Relaxed point defects in HfTaC2 (R-3m)

Each is one defect in a periodic cell, named by the atoms that it adds and removes. Nearby atoms may have rearranged, and its site needn't be the most stable one. Unless it was free, the lattice is the bulk crystal's, which may come from another functional.

Sn in place of one Hf atom (C30Hf14SnTa15), relaxed in r2SCAN:
60
Lattice="-4.8129 8.3361 0 8.0215 -0.9262 -5.2597 -8.0215 -0.9262 -5.2597" pbc="T T T"
C 0.001 1.844 -9.154
C -3.205 1.853 -9.156
C -1.609 4.637 -9.156
C -1.597 -0.925 -9.135
C 1.601 -0.928 -9.136
C -4.809 4.638 -9.139
Ta -3.22 0.018 -7.877
Ta 0.01 0.024 -7.865
Ta -4.807 2.759 -7.875
Ta -1.595 2.78 -7.885
Ta -0.018 5.545 -7.9
Ta -6.41 5.56 -7.857
Ta -3.193 5.552 -7.858
C -4.818 0.924 -6.624
C -1.604 0.926 -6.622
C 1.611 0.929 -6.621
C -6.416 3.702 -6.622
C -3.208 3.707 -6.622
C 0.008 3.713 -6.623
C -8.025 6.486 -6.626
C -4.81 6.484 -6.617
C -1.593 6.489 -6.623
Sn -8.017 -0.924 -5.258
Hf -4.808 -0.921 -5.259
Hf -1.598 -0.921 -5.257
Hf 1.606 -0.926 -5.259
Hf -6.412 1.856 -5.256
Hf -3.202 1.859 -5.259
Hf 0.005 1.86 -5.263
Hf 3.212 1.859 -5.265
Hf -11.222 4.634 -5.254
Hf -8.017 4.63 -5.251
Hf -4.809 4.628 -5.253
Hf -1.602 4.629 -5.257
Hf 1.607 4.632 -5.26
Hf 0.003 7.409 -5.258
C -3.212 0 -3.893
C 0.006 0.005 -3.9
C 3.221 0.003 -3.89
C -4.813 2.776 -3.893
C -1.596 2.782 -3.895
C 1.612 2.786 -3.894
C -6.415 5.559 -3.896
C -3.2 5.562 -3.894
C 0.013 5.564 -3.892
Ta -1.611 0.936 -2.658
Ta 1.605 0.928 -2.659
Ta -4.815 6.465 -2.651
Ta -4.786 0.943 -2.616
Ta -6.413 3.707 -2.629
Ta -3.21 3.708 -2.631
Ta 0.002 3.73 -2.641
Ta -1.584 6.471 -2.639
C -3.195 1.851 -1.361
C 0.004 1.85 -1.378
C -4.805 4.644 -1.362
C -1.6 4.635 -1.361
C -6.405 7.417 -1.38
C -3.208 7.413 -1.381
Hf -1.604 2.78 -0.003

Sn in place of one Ta atom (C30Hf15SnTa14), relaxed in r2SCAN:
60
Lattice="-4.8129 8.3361 0 8.0215 -0.9262 -5.2597 -8.0215 -0.9262 -5.2597" pbc="T T T"
Hf -1.603 0.925 -10.516
Hf -3.204 3.699 -10.516
C -1.603 -0.932 -9.156
C 1.602 -0.929 -9.153
C -3.213 1.854 -9.157
C -0.001 1.85 -9.158
C -4.813 4.633 -9.167
C -1.608 4.632 -9.16
Ta -3.205 0.005 -7.885
Ta -0.001 -0.001 -7.889
Ta -4.812 2.779 -7.89
Ta -1.608 2.774 -7.894
Ta 1.588 2.75 -7.894
Ta -6.409 5.56 -7.887
Ta -3.217 5.555 -7.892
Ta -0.029 5.555 -7.888
C -4.812 0.928 -6.621
C -1.6 0.925 -6.622
C 1.602 0.923 -6.621
C -6.414 3.708 -6.626
C -3.21 3.71 -6.623
C 0.001 3.706 -6.631
C -8.018 6.483 -6.619
C -4.813 6.482 -6.612
C -1.607 6.482 -6.62
Hf -8.021 -0.914 -5.258
Hf -1.609 -0.92 -5.263
Hf 1.605 -0.926 -5.262
Hf -6.417 1.852 -5.26
Hf -3.21 1.854 -5.263
Hf -0.001 1.87 -5.276
Hf -8.037 4.618 -5.278
Hf -4.814 4.619 -5.261
Hf -1.592 4.62 -5.279
Hf 1.603 4.631 -5.258
Hf -4.797 -0.913 -5.241
Hf 4.8 -0.915 -5.24
Hf 3.21 1.835 -5.243
C -3.207 0.003 -3.892
C -0.001 0.048 -3.906
C 3.208 -0.001 -3.888
C -4.813 2.775 -3.895
C -1.601 2.781 -3.899
C 1.606 2.782 -3.899
C -6.457 5.533 -3.909
C -3.167 5.531 -3.909
C 0.003 5.559 -3.9
Ta -4.814 0.929 -2.629
Ta -1.623 0.948 -2.632
Ta 1.621 0.955 -2.626
Ta -3.19 3.684 -2.627
Ta 0.001 3.702 -2.631
Sn -4.813 6.484 -2.63
Ta -1.575 6.487 -2.631
C -3.212 1.85 -1.361
C 0.001 1.856 -1.365
C -4.812 4.583 -1.353
C -1.605 4.628 -1.367
C -6.459 7.436 -1.351
C -3.169 7.434 -1.35

Sn in place of one C atom (C29Hf15SnTa15), relaxed in r2SCAN:
60
Lattice="-4.8129 8.3361 0 8.0215 -0.9262 -5.2597 -8.0215 -0.9262 -5.2597" pbc="T T T"
Hf -4.812 6.483 -10.49
C -1.617 -0.913 -9.17
C 1.618 -0.916 -9.168
C -3.209 1.85 -9.16
C -4.814 4.608 -9.174
Ta -0.008 0.262 -8.015
Ta -6.626 5.421 -8.024
Ta -2.994 5.418 -8.018
Ta -3.203 0 -7.897
Ta 3.199 -0.006 -7.881
Ta -4.815 2.78 -7.903
Ta -1.612 2.775 -7.892
Ta 1.611 2.811 -7.855
Ta 0.026 5.544 -7.863
C -4.811 0.928 -6.627
C -1.604 0.947 -6.621
C 1.606 0.949 -6.614
C -6.421 3.687 -6.644
C -3.209 3.686 -6.633
C 0.001 3.706 -6.619
C -8.032 6.49 -6.638
Sn -4.812 6.487 -6.643
C -1.594 6.473 -6.621
Hf -4.823 -0.922 -5.29
Hf 4.823 -0.92 -5.291
Hf -6.419 1.841 -5.296
Hf -3.203 1.855 -5.277
Hf 0.001 1.856 -5.257
Hf 3.214 1.872 -5.263
Hf -8.005 4.64 -5.281
Hf -1.618 4.618 -5.266
Hf 1.606 4.612 -5.273
Hf -1.747 -0.835 -5.098
Hf 1.747 -0.836 -5.096
Hf -4.808 4.463 -5.1
C -8.011 2.843 -3.959
C -9.566 5.532 -3.959
C -3.253 0.028 -3.854
C 0 0.014 -3.868
C 3.252 0.032 -3.857
C -4.811 2.728 -3.854
C -1.613 2.768 -3.892
C 1.602 2.771 -3.895
C -3.208 5.55 -3.876
C -0.063 5.518 -3.949
C -6.413 5.561 -3.879
Ta -1.588 0.95 -2.611
Ta 1.594 0.948 -2.615
Ta -3.191 3.702 -2.606
Ta -0.011 3.673 -2.641
Ta -4.817 6.487 -2.608
Ta -1.631 6.462 -2.608
C -0.003 1.848 -1.357
C -3.209 1.854 -1.358
C -4.809 4.634 -1.357
C -1.606 4.627 -1.367
C -6.41 7.412 -1.355
C -3.215 7.412 -1.36
Hf -1.617 2.786 -0.03
Hf -3.215 5.541 -0.021
